Relaxed crystal structures

BaSrYSbO6 (F-43m), relaxed in r2SCAN:
{"group": "F-43m", "cell": {"a": 8.373}, "sites": [["Ba", "4a", 0, 0, 0], ["Sr", "4b", 0.5, 0.5, 0.5], ["Y", "4c", 0.25, 0.25, 0.25], ["Sb", "4d", 0.75, 0.75, 0.75], ["O", "24g", 0.5135, 0.25, 0.25]]}

Y2O2S (I4/mmm), relaxed in r2SCAN:
{"group": "I4/mmm", "cell": {"a": 3.765, "c": 11.881}, "sites": [["Y", "4e", 0, 0, 0.3463], ["O", "4d", 0, 0.5, 0.25], ["S", "2a", 0, 0, 0]]}
